Relaxed surfaces of Bi5Nb3O15 (Pnc2)

Miller indices refer to the conventional cell with roughly a = 22.1 Å, b = 5.5 Å, c = 5.6 Å. A slab's termination, or an adsorbate's site, needn't be the most stable one. Unless it was free, the lattice is the bulk crystal's, which may come from another functional.

A (100) slab (20 Bi, 12 Nb and 60 O atoms), relaxed in r2SCAN+rVV10 with the first 56 atoms held:
92
Lattice="5.4941 0 0 0 10.8396 0 0 0 36.1122" pbc="T T F"
O 3.552 3.216 11.895
O 0.805 4.914 11.895
O 3.552 8.636 11.895
O 0.805 10.333 11.895
Bi 0.13 2.818 12.652
Bi 2.877 5.311 12.652
Bi 0.13 8.238 12.652
Bi 2.877 10.731 12.652
O 1.776 1.326 14.106
O 4.523 1.384 14.106
O 1.846 4.068 14.149
O 4.593 4.062 14.149
O 1.776 6.746 14.106
O 4.523 6.804 14.106
O 1.846 9.488 14.149
O 4.593 9.482 14.149
Bi 0.379 0.051 15.194
Bi 3.126 2.659 15.194
Bi 0.379 5.471 15.194
Bi 3.126 8.079 15.194
O 3.252 0.038 16.616
O 0.505 2.672 16.616
O 3.252 5.458 16.616
O 0.505 8.092 16.616
Nb 3.23 0.002 18.369
Nb 0.483 2.708 18.369
Nb 3.23 5.422 18.369
Nb 0.483 8.128 18.369
O 4.728 1.318 18.806
O 1.981 1.392 18.806
O 2.046 3.961 18.772
O 4.793 4.169 18.772
O 4.728 6.737 18.806
O 1.981 6.812 18.806
O 2.046 9.381 18.772
O 4.793 9.588 18.772
Bi 0.036 0 20.687
O 3.429 0 20.687
O 0.682 2.71 20.687
Bi 2.783 2.71 20.687
Bi 0.036 5.42 20.687
O 3.429 5.42 20.687
O 0.682 8.13 20.687
Bi 2.783 8.13 20.687
O 4.793 1.251 22.602
O 2.046 1.459 22.602
O 1.981 4.028 22.568
O 4.728 4.102 22.568
O 4.793 6.671 22.602
O 2.046 6.878 22.602
O 1.981 9.447 22.568
O 4.728 9.522 22.568
Nb 0.483 2.712 23.006
Nb 3.23 5.418 23.006
Nb 0.483 8.132 23.006
Nb 3.23 10.838 23.006
Bi 2.973 5.253 7.881
Bi 2.973 10.673 7.881
O 1.005 0.544 8.225
O 1.005 5.964 8.225
O 3.524 1.802 8.291
O 3.524 7.222 8.291
O 4.517 4.399 9.456
O 4.517 9.819 9.456
O 2.02 4.052 9.552
O 2.02 9.472 9.552
Nb 0.472 0.096 9.99
Nb 3.27 2.629 10.022
Nb 0.472 5.515 9.99
Nb 3.27 8.049 10.022
O 4.963 1.606 10.504
O 4.963 7.026 10.504
O 2.11 1.316 10.587
O 2.11 6.736 10.587
O 0.502 2.732 24.774
O 3.251 5.398 24.782
O 0.502 8.152 24.774
O 3.251 10.818 24.782
Bi 0.469 0.003 26.192
Bi 3.215 2.719 26.209
Bi 0.469 5.423 26.192
Bi 3.215 8.139 26.209
O 1.795 1.404 27.289
O 4.649 1.406 27.286
O 1.795 4.026 27.293
O 4.649 4.025 27.29
O 1.795 6.824 27.289
O 4.649 6.825 27.286
O 1.795 9.446 27.293
O 4.649 9.445 27.29
Bi 0.475 2.713 28.369
Bi 0.475 8.132 28.369

A (100) slab (10 Bi, 6 Nb and 30 O atoms), relaxed in r2SCAN+rVV10 with the first 26 atoms held:
46
Lattice="5.4198 0 0 0 5.4941 0 0 0 36.1122" pbc="T T F"
Bi 0.051 0.379 12.883
Bi 2.659 3.126 12.883
O 4.068 1.846 13.928
O 4.062 4.593 13.928
O 1.326 1.776 13.971
O 1.384 4.523 13.971
Bi 2.818 0.13 15.425
Bi 5.311 2.877 15.425
O 4.914 0.805 16.182
O 3.216 3.552 16.182
O 1.335 2.058 17.633
O 1.375 4.805 17.633
Nb 0 0.472 18.056
Nb 2.71 3.219 18.056
O 4.085 2.058 18.479
O 4.045 4.805 18.479
O 0.506 0.805 19.93
O 2.204 3.552 19.93
Bi 2.601 0.13 20.687
Bi 0.108 2.877 20.687
O 4.094 1.776 22.141
O 4.036 4.523 22.141
O 1.352 1.846 22.184
O 1.358 4.593 22.184
Bi 5.369 0.379 23.229
Bi 2.761 3.126 23.229
O 2.881 0.705 7.508
Bi 2.484 2.708 7.567
O 1.042 1.944 8.902
O 3.742 2.429 9.263
O 1.561 4.415 9.29
Nb 2.736 0.394 9.538
O 4.385 4.989 9.725
Nb 5.383 3.313 9.854
O 2.396 0.9 11.224
O 0.099 3.028 11.575
O 2.809 0.281 24.537
O 5.106 3.647 24.889
Nb 2.673 0.566 26.258
O 1.675 2.242 26.387
Nb 0.027 3.141 26.574
O 4.271 1.668 26.822
O 1.032 5.176 26.849
O 3.752 4.691 27.21
Bi 5.194 5.455 28.545
O 0.171 3.452 28.605

A (111) slab (30 Bi, 18 Nb and 90 O atoms), relaxed in r2SCAN+rVV10 with the first 52 atoms held:
138
Lattice="7.7175 0 0 3.8062 21.6783 0 0 0 26.1967" pbc="T T F"
O 10.251 18.349 11.213
O 6.299 18.383 11.221
Bi 3.937 20.3 11.187
Bi 7.796 20.3 11.187
O 4.439 8.967 11.545
Bi 2.177 12.052 11.644
O 8.297 9.799 11.696
Bi 5.883 12.025 11.796
O 2.586 0.44 11.895
O 6.352 0.406 11.89
O 8.103 13.439 12.146
O 4.276 13.469 12.221
Bi 4.269 3.991 12.365
Bi 8.056 3.978 12.437
O 6.159 5.049 12.631
O 2.369 5.001 12.654
O 6.253 15.897 12.658
O 10.058 15.887 12.711
O 8.751 7.242 12.929
Nb 6.212 17.62 12.98
Nb 10.068 17.619 12.982
O 8.203 18.03 13.171
O 4.344 17.98 13.257
Nb 4.3 9.063 13.386
Nb 8.159 9.063 13.386
O 6.366 8.618 13.472
O 6.352 19.876 13.531
O 10.211 19.876 13.531
O 4.182 7.114 13.638
O 2.507 9.45 13.622
O 4.893 10.93 13.595
O 0.538 0.053 13.841
Nb 2.403 0.504 13.808
Nb 6.264 0.505 13.805
O 4.396 0.071 13.939
O 6.306 2.231 14.107
O 2.3 13.088 14.085
O 6.227 13.125 14.123
O 2.393 2.221 14.16
Bi 8.128 14.172 14.207
O 8.04 10.801 14.305
Bi 4.198 14.159 14.278
O 4.328 4.658 14.548
O 8.155 4.713 14.489
Bi 2.229 6.188 14.504
Bi 5.936 6.16 14.656
O 6.445 17.663 15.01
O 10.211 17.696 15.018
Bi 3.99 19.614 14.984
Bi 7.848 19.614 14.984
O 8.35 8.28 15.342
Bi 6.088 11.365 15.441
O 10.139 19.024 7.31
Bi 11.322 21.13 7.514
O 8.266 10.028 7.608
O 1.691 0.569 8.024
O 3.946 10.929 8
O 6.481 1.207 8.068
Bi 2.348 12.625 8.075
Bi 6.12 12.56 8.234
O 4.224 13.784 8.428
O 8.002 13.764 8.435
O 2.096 5.624 8.601
Bi 3.916 4.518 8.72
O 6.232 5.667 8.724
Bi 7.963 4.524 8.773
O 9.911 16.528 8.87
O 5.127 8.26 9.026
O 6.326 16.512 9.039
Nb 10.028 18.284 8.96
O 4.378 18.579 9.107
Nb 8.163 9.796 9.331
Nb 6.22 18.233 9.332
O 8.091 18.873 9.269
Nb 4.175 9.812 9.487
O 10.493 20.664 9.471
O 2.767 2.782 9.619
O 2.447 9.108 9.61
O 6.402 10.738 9.551
Nb 2.263 0.99 9.729
O 9.107 11.515 9.657
O 7.93 7.862 9.77
O 4.347 0.508 9.939
Nb 6.156 1.252 9.945
O 6.053 20.52 9.922
O 5.93 2.997 10.221
O 6.095 13.652 10.162
O 10.057 13.776 10.195
O 0.458 1.132 10.331
Bi 4.212 14.831 10.334
Bi 8.066 14.804 10.301
Bi 6.02 6.987 10.477
O 4.117 5.363 10.581
O 4.118 11.442 10.602
O 8.164 5.303 10.712
Bi 1.972 7.003 10.841
O 4.198 9.45 15.675
O 6.351 21.306 15.727
Bi 2.159 11.275 15.776
O 10.258 21.483 15.8
O 4.289 12.746 15.977
O 8.093 12.826 16.04
Bi 4.294 3.339 16.323
Bi 8.206 3.295 16.269
O 2.703 15.135 16.347
O 2.369 4.379 16.445
O 6.236 4.396 16.414
O 5.977 15.095 16.636
O 3.459 6.805 16.807
O 4.431 17.731 16.832
Nb 6.304 16.835 16.872
Nb 10.161 16.825 16.858
O 8.241 17.002 16.925
O 6.124 7.026 16.977
Nb 7.933 8.551 17.142
Nb 4.582 8.382 17.212
O 6.307 9.465 17.414
O 9.021 9.994 17.377
Nb 6.257 21.654 17.599
O 1.87 1.631 17.747
Nb 9.9 21.128 17.676
O 10.225 19.302 17.77
O 2.328 12.501 17.887
Bi 4.263 13.567 17.904
Bi 8.065 13.469 18.005
O 8.18 4.346 18.13
O 6.178 12.529 18.142
O 5.251 20.227 18.136
O 8.072 21.487 18.129
O 4.406 4.271 18.217
O 8.489 7.128 18.231
Bi 2.443 5.632 18.312
Bi 6.328 5.413 18.402
O 10.64 16.664 18.658
O 6.112 17.198 18.696
O 7.078 0.362 18.753
O 3.921 8.71 18.781
Bi 4.293 18.349 19.001

A (100) slab (40 Bi, 24 Nb and 120 O atoms), relaxed in r2SCAN+rVV10 with the first 104 atoms held:
184
Lattice="5.4941 0 0 0 10.8396 0 0 0 57.4444" pbc="T T F"
Nb 3.23 0.002 18.369
Nb 0.483 2.708 18.369
Nb 3.23 5.422 18.369
Nb 0.483 8.128 18.369
O 4.728 1.318 18.806
O 1.981 1.392 18.806
O 2.046 3.961 18.772
O 4.793 4.169 18.772
O 4.728 6.737 18.806
O 1.981 6.812 18.806
O 2.046 9.381 18.772
O 4.793 9.588 18.772
Bi 0.036 0 20.687
O 3.429 0 20.687
O 0.682 2.71 20.687
Bi 2.783 2.71 20.687
Bi 0.036 5.42 20.687
O 3.429 5.42 20.687
O 0.682 8.13 20.687
Bi 2.783 8.13 20.687
O 4.793 1.251 22.602
O 2.046 1.459 22.602
O 1.981 4.028 22.568
O 4.728 4.102 22.568
O 4.793 6.671 22.602
O 2.046 6.878 22.602
O 1.981 9.447 22.568
O 4.728 9.522 22.568
Nb 0.483 2.712 23.006
Nb 3.23 5.418 23.006
Nb 0.483 8.132 23.006
Nb 3.23 10.838 23.006
O 0.505 2.748 24.758
O 3.252 5.382 24.758
O 0.505 8.168 24.758
O 3.252 10.802 24.758
Bi 3.126 2.761 26.18
Bi 0.379 5.369 26.18
Bi 3.126 8.18 26.18
Bi 0.379 10.789 26.18
O 1.846 1.352 27.225
O 4.593 1.358 27.225
O 1.846 6.772 27.225
O 4.593 6.778 27.225
O 4.523 4.036 27.269
O 1.776 4.094 27.269
O 1.776 9.514 27.269
O 4.523 9.456 27.269
Bi 2.877 0.108 28.722
Bi 0.13 2.601 28.722
Bi 2.877 5.528 28.722
Bi 0.13 8.021 28.722
O 0.805 0.506 29.479
O 3.552 2.204 29.479
O 0.805 5.926 29.479
O 3.552 7.623 29.479
O 4.805 4.045 30.931
O 2.058 4.085 30.931
O 2.058 9.505 30.931
O 4.805 9.465 30.931
Nb 0.472 0 31.353
Nb 3.219 2.71 31.353
Nb 0.472 5.42 31.353
Nb 3.219 8.13 31.353
O 2.058 1.335 31.776
O 4.805 1.375 31.776
O 2.058 6.755 31.776
O 4.805 6.795 31.776
O 3.552 3.216 33.227
O 0.805 4.914 33.227
O 3.552 8.636 33.227
O 0.805 10.333 33.227
Bi 0.13 2.818 33.984
Bi 2.877 5.311 33.984
Bi 0.13 8.238 33.984
Bi 2.877 10.731 33.984
O 1.776 1.326 35.438
O 4.523 1.384 35.438
O 1.776 6.746 35.438
O 4.523 6.804 35.438
O 1.846 4.068 35.481
O 4.593 4.062 35.481
O 1.846 9.488 35.481
O 4.593 9.482 35.481
Bi 0.379 0.051 36.526
Bi 3.126 2.659 36.526
Bi 0.379 5.471 36.526
Bi 3.126 8.079 36.526
O 3.252 0.038 37.948
O 0.505 2.672 37.948
O 3.252 5.458 37.948
O 0.505 8.092 37.948
Nb 3.23 0.002 39.701
Nb 0.483 2.708 39.701
Nb 3.23 5.422 39.701
Nb 0.483 8.128 39.701
O 4.728 1.318 40.138
O 1.981 1.392 40.138
O 2.046 3.961 40.104
O 4.793 4.169 40.104
O 4.728 6.737 40.138
O 1.981 6.812 40.138
O 2.046 9.381 40.104
O 4.793 9.588 40.104
Bi 3.044 5.228 7.75
Bi 3.044 10.648 7.75
O 1.089 0.564 8.105
O 1.089 5.984 8.105
O 3.619 1.76 8.227
O 3.619 7.18 8.227
O 4.601 4.379 9.302
O 4.601 9.799 9.302
O 2.113 4.053 9.395
O 2.113 9.473 9.395
Nb 0.526 0.092 9.851
Nb 3.335 2.615 9.928
Nb 0.526 5.511 9.851
Nb 3.335 8.035 9.928
O 2.147 1.345 10.519
O 5.009 1.578 10.469
O 2.147 6.765 10.519
O 5.009 6.998 10.469
O 0.861 4.805 11.671
O 0.861 10.225 11.671
O 3.626 3.259 11.796
O 3.626 8.679 11.796
Bi 0.201 2.8 12.6
Bi 2.94 5.28 12.618
Bi 0.201 8.219 12.6
Bi 2.94 10.7 12.618
O 1.785 1.302 14.099
O 4.527 1.373 14.098
O 1.837 4.051 14.09
O 4.584 4.082 14.102
O 1.785 6.722 14.099
O 4.527 6.793 14.098
O 1.837 9.471 14.09
O 4.584 9.502 14.102
Bi 0.381 0.04 15.2
Bi 3.136 2.651 15.183
Bi 0.381 5.46 15.2
Bi 3.136 8.071 15.183
O 3.262 0.042 16.597
O 0.508 2.67 16.596
O 3.262 5.462 16.597
O 0.508 8.09 16.596
Bi 2.866 2.884 42.096
O 0.694 3.04 42.137
O 3.438 5.089 42.137
Bi 0.115 5.248 42.099
Bi 2.866 8.304 42.096
O 0.694 8.459 42.137
O 3.438 10.508 42.137
Bi 0.115 10.668 42.099
O 1.751 1.163 43.924
O 4.495 1.537 43.918
O 1.751 6.583 43.924
O 4.495 6.956 43.918
O 2.261 3.757 44.183
O 5.004 4.371 44.18
O 2.261 9.176 44.183
O 5.004 9.791 44.18
Nb 3.231 0.025 44.465
Nb 0.483 2.679 44.451
Nb 3.231 5.444 44.465
Nb 0.483 8.098 44.451
O 3.23 0.139 46.231
O 0.477 2.569 46.209
O 3.23 5.559 46.231
O 0.477 7.989 46.209
Bi 0.453 5.411 47.64
Bi 0.453 10.831 47.64
Bi 3.2 2.678 47.656
Bi 3.2 8.098 47.656
O 1.777 1.381 48.745
O 4.632 1.382 48.743
O 1.777 4.002 48.732
O 4.633 4.002 48.73
O 1.777 6.801 48.745
O 4.632 6.802 48.743
O 1.777 9.422 48.732
O 4.633 9.422 48.73
Bi 0.457 2.703 49.818
Bi 0.457 8.123 49.818

A (111) slab (50 Bi, 30 Nb and 150 O atoms), relaxed in r2SCAN+rVV10 with the first 92 atoms held:
230
Lattice="7.7175 0 0 3.8062 21.6783 0 0 0 33.7903" pbc="T T F"
O 8.203 18.03 13.171
O 4.344 17.98 13.257
Nb 4.3 9.063 13.386
Nb 8.159 9.063 13.386
O 6.366 8.618 13.472
O 6.352 19.876 13.531
O 10.211 19.876 13.531
O 4.182 7.114 13.638
O 2.507 9.45 13.622
O 4.893 10.93 13.595
O 0.538 0.053 13.841
Nb 2.403 0.504 13.808
Nb 6.264 0.505 13.805
O 4.396 0.071 13.939
O 6.306 2.231 14.107
O 2.3 13.088 14.085
O 6.227 13.125 14.123
O 2.393 2.221 14.16
Bi 8.128 14.172 14.207
O 8.04 10.801 14.305
Bi 4.198 14.159 14.278
O 4.328 4.658 14.548
O 8.155 4.713 14.489
Bi 2.229 6.188 14.504
Bi 5.936 6.16 14.656
O 6.445 17.663 15.01
O 10.211 17.696 15.018
Bi 3.99 19.614 14.984
Bi 7.848 19.614 14.984
O 8.35 8.28 15.342
Bi 6.088 11.365 15.441
O 4.491 9.112 15.492
Bi 2.077 11.338 15.593
O 6.352 21.398 15.687
O 10.304 21.432 15.692
O 4.297 12.752 15.943
O 8.187 12.782 16.017
Bi 4.25 3.291 16.233
Bi 8.18 3.304 16.162
O 2.353 4.362 16.428
O 6.28 4.314 16.45
O 6.252 15.201 16.508
O 10.164 15.21 16.455
O 4.945 6.555 16.725
Nb 6.262 16.933 16.779
Nb 10.123 16.933 16.777
O 4.396 17.343 16.968
O 8.255 17.293 17.054
Nb 4.352 8.377 17.183
Nb 8.211 8.377 17.183
O 2.56 7.932 17.269
O 6.405 19.19 17.328
O 10.264 19.19 17.328
O 8.093 6.427 17.435
O 6.419 8.763 17.419
O 8.804 10.243 17.392
O 8.255 21.045 17.638
Nb 6.264 21.496 17.602
Nb 10.121 21.496 17.605
O 4.396 21.062 17.735
O 2.499 1.544 17.904
O 2.421 12.438 17.92
O 6.211 12.401 17.882
O 6.305 1.535 17.957
Bi 4.321 13.485 18.004
O 4.234 10.115 18.102
Bi 8.109 13.472 18.075
O 4.349 4.026 18.286
O 8.239 3.972 18.345
Bi 6.141 5.501 18.301
Bi 2.13 5.473 18.453
O 6.404 17.009 18.814
O 10.356 16.976 18.807
Bi 4.042 18.927 18.78
Bi 7.901 18.927 18.78
O 4.544 7.593 19.139
Bi 2.282 10.679 19.237
O 8.402 8.425 19.289
Bi 5.988 10.651 19.389
O 6.497 20.745 19.488
O 10.263 20.711 19.484
O 8.208 12.065 19.74
O 4.381 12.095 19.814
Bi 4.374 2.618 19.959
Bi 8.161 2.605 20.03
O 2.474 3.628 20.247
O 6.264 3.676 20.225
O 6.358 14.524 20.251
O 10.163 14.514 20.305
O 1.139 5.869 20.522
Nb 6.317 16.246 20.573
Nb 10.173 16.246 20.576
O 10.013 19.19 7.336
Bi 3.772 20.797 7.557
O 8.328 10.162 7.685
O 1.896 0.692 7.974
O 6.604 0.984 7.996
O 4.026 10.885 8.059
Bi 2.355 12.536 8.14
Bi 6.127 12.465 8.247
O 4.267 13.723 8.411
O 8.045 13.671 8.435
Bi 3.944 4.483 8.741
O 2.113 5.595 8.665
O 6.262 5.632 8.738
O 4.514 18.68 8.705
Bi 7.959 4.448 8.801
O 10.045 16.607 8.882
O 5.143 8.198 9.04
O 6.33 16.473 8.994
Nb 10.035 18.359 9.007
Nb 6.237 18.191 9.342
O 8.108 18.796 9.339
Nb 8.214 9.794 9.399
Nb 4.22 9.754 9.54
O 10.647 20.587 9.55
O 2.48 9.052 9.638
O 6.427 10.678 9.617
Nb 2.336 1.02 9.66
O 2.801 2.831 9.712
O 4.381 0.476 9.836
Nb 6.251 1.149 9.814
O 7.964 7.833 9.764
O 9.193 11.466 9.794
O 6.056 20.522 10.01
O 6.06 2.917 10.057
O 6.139 13.564 10.18
O 10.112 13.734 10.221
Bi 8.105 14.742 10.267
Bi 4.272 14.793 10.278
O 0.518 1.034 10.368
Bi 6.066 6.938 10.489
O 4.177 5.295 10.616
O 8.172 5.205 10.747
O 4.174 11.396 10.683
Bi 2.013 6.913 10.753
O 10.4 18.46 11.105
O 6.071 18.169 11.208
Bi 4.089 20.425 11.343
Bi 7.819 20.508 11.271
O 4.476 8.946 11.521
O 8.216 9.835 11.681
O 6.236 0.324 11.826
Bi 2.301 12.023 11.792
O 2.723 0.529 11.906
Bi 5.98 11.945 11.858
O 8.155 13.448 12.099
O 4.303 13.478 12.197
Bi 4.273 3.918 12.396
Bi 8.056 3.894 12.507
O 6.157 4.978 12.627
O 10.095 15.927 12.585
O 2.375 4.93 12.675
O 8.789 7.237 12.847
O 6.261 15.788 12.77
Nb 10.095 17.666 12.88
Nb 6.22 17.526 13.037
O 4.429 16.75 20.785
O 8.282 16.442 20.944
Nb 4.401 7.742 20.995
Nb 8.269 7.666 20.998
O 6.736 18.516 20.953
O 6.427 7.306 21.185
O 4.954 9.596 21.184
O 10.08 18.495 21.211
O 2.569 8.068 21.282
O 4.458 20.274 21.35
Nb 6.313 20.796 21.409
O 4.299 5.867 21.482
Nb 10.265 20.824 21.462
O 6.497 0.901 21.63
O 2.398 11.733 21.649
O 6.325 11.779 21.66
O 8.33 20.492 21.683
O 2.435 0.838 21.807
Bi 8.239 12.816 21.802
Bi 4.28 12.816 21.86
O 8.2 3.334 22.103
O 8.137 9.247 22.137
O 4.442 3.281 22.178
Bi 2.4 4.824 22.206
Bi 6.23 4.692 22.28
Bi 8.265 18.276 22.399
O 10.399 16.344 22.656
O 6.213 16.474 22.683
Bi 4.294 17.872 22.767
O 8.347 6.469 22.953
Bi 6.21 9.979 23.151
O 6.327 19.882 23.256
O 4.238 8.26 23.387
Bi 2.345 9.81 23.381
O 10.438 20.281 23.462
O 4.369 11.423 23.577
O 8.157 11.483 23.621
Bi 0.586 1.889 23.861
Bi 4.381 1.971 23.911
O 2.736 13.763 24.029
O 2.444 3.021 24.051
O 6.354 3.006 24.051
O 6.012 13.79 24.273
O 8.279 15.669 24.428
O 3.287 5.594 24.51
Nb 6.364 15.521 24.498
Nb 10.193 15.456 24.523
O 4.429 16.364 24.506
O 6.06 5.599 24.6
Nb 8.041 7.043 24.702
Nb 4.625 7.005 24.807
O 6.479 8.072 24.799
O 1.587 8.352 24.868
Nb 6.318 20.229 25.099
O 1.953 0.208 25.301
O 10.279 17.923 25.327
Nb 9.992 19.775 25.253
O 2.395 11.066 25.513
Bi 4.339 12.174 25.507
Bi 8.175 12.088 25.579
O 8.137 20.102 25.618
O 6.27 11.129 25.674
O 5.291 18.797 25.66
O 0.561 2.906 25.763
O 4.442 2.969 25.781
O 8.383 5.657 25.928
Bi 6.436 4.032 26.046
Bi 2.474 4.191 25.966
O 2.914 15.339 26.317
O 6.127 15.9 26.304
O 4.271 7.38 26.455
O 10.916 20.6 26.451
Bi 4.299 17.067 26.648

A (100) slab (20 Bi, 12 Nb and 60 O atoms), relaxed in r2SCAN+rVV10 with the first 52 atoms held:
92
Lattice="5.4198 0 0 0 5.4941 0 0 0 57.4444" pbc="T T F"
O 1.335 2.058 17.633
O 1.375 4.805 17.633
Nb 0 0.472 18.056
Nb 2.71 3.219 18.056
O 4.085 2.058 18.479
O 4.045 4.805 18.479
O 0.506 0.805 19.93
O 2.204 3.552 19.93
Bi 2.601 0.13 20.687
Bi 0.108 2.877 20.687
O 4.094 1.776 22.141
O 4.036 4.523 22.141
O 1.352 1.846 22.184
O 1.358 4.593 22.184
Bi 5.369 0.379 23.229
Bi 2.761 3.126 23.229
O 2.748 0.505 24.651
O 5.382 3.252 24.651
Nb 2.712 0.483 26.404
Nb 5.418 3.23 26.404
O 1.459 2.046 26.807
O 4.028 1.981 26.841
O 4.102 4.728 26.841
O 1.251 4.793 26.807
Bi 0 0.036 28.722
O 2.71 0.682 28.722
Bi 2.71 2.783 28.722
O 0 3.429 28.722
O 1.392 1.981 30.603
O 3.961 2.046 30.637
O 1.318 4.728 30.603
O 4.169 4.793 30.637
Nb 2.708 0.483 31.041
Nb 0.002 3.23 31.041
O 2.672 0.505 32.793
O 0.038 3.252 32.793
Bi 0.051 0.379 34.215
Bi 2.659 3.126 34.215
O 1.326 1.776 35.304
O 4.068 1.846 35.26
O 1.384 4.523 35.304
O 4.062 4.593 35.26
Bi 2.818 0.13 36.757
Bi 5.311 2.877 36.757
O 4.914 0.805 37.515
O 3.216 3.552 37.515
O 1.335 2.058 38.966
O 1.375 4.805 38.966
Nb 0 0.472 39.388
Nb 2.71 3.219 39.388
O 4.085 2.058 39.811
O 4.045 4.805 39.811
O 2.885 0.705 7.421
Bi 2.486 2.71 7.479
O 1.04 1.945 8.808
O 3.742 2.43 9.176
O 1.564 4.414 9.203
Nb 2.74 0.394 9.449
O 4.386 4.988 9.642
Nb 5.385 3.312 9.766
O 2.393 0.906 11.132
O 0.105 3.017 11.485
Bi 0.068 0.394 12.797
Bi 2.659 3.096 12.781
O 1.335 1.773 13.899
O 4.058 1.824 13.874
O 1.398 4.53 13.88
O 4.084 4.58 13.881
Bi 2.83 0.141 15.37
Bi 5.3 2.908 15.379
O 4.916 0.81 16.153
O 3.222 3.542 16.151
O 0.512 0.795 41.293
O 2.206 3.557 41.291
Bi 2.59 0.161 42.065
Bi 0.12 2.888 42.075
O 4.045 4.52 43.546
O 1.374 1.833 43.564
O 4.108 1.783 43.565
O 1.348 4.571 43.57
Bi 2.778 3.141 44.647
Bi 5.369 0.349 44.663
O 2.815 0.27 45.96
O 5.102 3.653 46.313
Nb 2.675 0.565 47.679
O 1.676 2.241 47.802
Nb 0.03 3.141 47.995
O 4.274 1.667 48.242
O 1.032 5.177 48.268
O 3.75 4.692 48.636
O 0.175 3.452 50.023
Bi 5.196 5.457 49.965
